Relaxed surfaces of Zr3NMg (P3m1)

Miller indices refer to the conventional cell with roughly a = 3.2 Å, c = 10.2 Å. A slab's termination, or an adsorbate's site, needn't be the most stable one. Unless it was free, the lattice is the bulk crystal's, which may come from another functional.

A (0001) slab (1 Mg, 1 N and 3 Zr atoms, net moment 2.3 μB), relaxed in r2SCAN with the first 2 atoms held:
5
Lattice="3.24 0 0 -1.62 2.8059 0 0 0 22.9378" pbc="T T F"
Zr 1.62 0.935 10.046
Zr 0 1.871 12.716
Zr 0 1.871 7.497
N 0 0 8.76
Mg 1.62 0.935 15.334

A (0001) slab (1 Mg, 1 N and 3 Zr atoms, net moment 1.2 μB), relaxed in r2SCAN with the first 3 atoms held:
5
Lattice="3.24 0 0 -1.62 2.8059 0 0 0 22.8735" pbc="T T F"
Zr 0 1.871 10.158
N 0 0 11.408
Zr 1.62 0.935 12.704
Mg 1.62 0.935 7.578
Zr 0 1.871 15.318

A (10-12) slab (5 Mg, 5 N and 15 Zr atoms, net moment 3.3 μB), relaxed in r2SCAN with the first 5 atoms held:
25
Lattice="3.24 0 0 0 11.9899 0 0 0 25.3795" pbc="T T F"
Mg 1.62 4.873 12.503
Zr 0 10.785 12.459
N 1.62 9.202 12.679
Zr 1.62 1.592 12.882
Zr 0 7.66 12.92
Zr 0 1.374 7.573
Mg 1.62 7.509 7.639
N 1.62 11.883 7.652
Zr 0 10.357 7.986
Zr 1.62 4.153 8.155
Zr 1.62 0.131 10.001
Mg 0 6.184 10.076
N 0 10.53 10.197
Zr 0 2.911 10.417
Zr 1.62 8.985 10.433
Mg 0 3.58 14.946
Zr 1.62 9.484 14.935
N 0 7.892 15.166
Zr 0 0.27 15.371
Zr 1.62 6.31 15.402
Mg 1.62 2.286 17.286
Zr 0 8.091 17.356
Zr 1.62 11.049 17.628
N 1.62 6.575 17.731
Zr 0 5.099 17.812

A (10-11) slab (4 Mg, 4 N and 12 Zr atoms, net moment 2.4 μB), relaxed in r2SCAN with the first 10 atoms held:
20
Lattice="3.24 0 0 1.62 10.9608 0 0 0 24.7381" pbc="T T F"
Zr 3.24 4.136 10.212
Zr 1.62 1.316 10.433
N 1.62 10.784 11.005
Zr 3.24 9.337 11.59
Mg 1.62 6.528 11.813
Zr 1.62 3.418 12.925
Zr 3.24 0.598 13.146
N 3.24 10.066 13.718
Zr 1.62 8.618 14.302
Mg 3.24 5.81 14.526
Zr 3.24 1.963 7.787
Zr 1.62 4.705 7.795
N 1.62 0.533 8.203
Zr 1.62 10.093 8.897
Mg 3.24 7.243 9.135
Zr 3.24 2.734 15.457
Zr 3.24 10.754 15.823
N 1.62 9.361 16.54
Zr 3.24 7.947 16.921
Mg 1.62 5.123 17.035

A (10-13) slab (5 Mg, 5 N and 15 Zr atoms, net moment 4.8 μB), relaxed in r2SCAN with the first 10 atoms held:
25
Lattice="3.24 0 0 1.62 13.5323 0 0 0 25.0639" pbc="T T F"
Zr 1.62 3.544 10.744
Mg 1.62 6.839 10.973
Zr 3.24 9.502 11.894
N 1.62 11.062 11.939
Zr 3.24 12.659 12.013
Zr 3.24 1.799 12.941
Mg 3.24 5.094 13.17
Zr 1.62 7.756 14.091
N 3.24 9.317 14.136
Zr 1.62 10.914 14.21
N 3.24 1.072 7.518
Zr 3.24 13.061 7.564
Zr 1.62 2.555 7.685
Zr 3.24 5.173 8.728
Mg 3.24 8.569 8.823
Zr 1.62 11.251 9.698
N 3.24 12.832 9.752
Zr 3.24 0.895 9.858
Zr 1.62 0.066 15.135
Mg 1.62 3.484 15.183
Zr 3.24 6.082 16.273
Zr 3.24 9.113 16.342
N 1.62 7.538 16.44
Zr 1.62 12.024 17.134
Mg 3.24 1.831 17.181
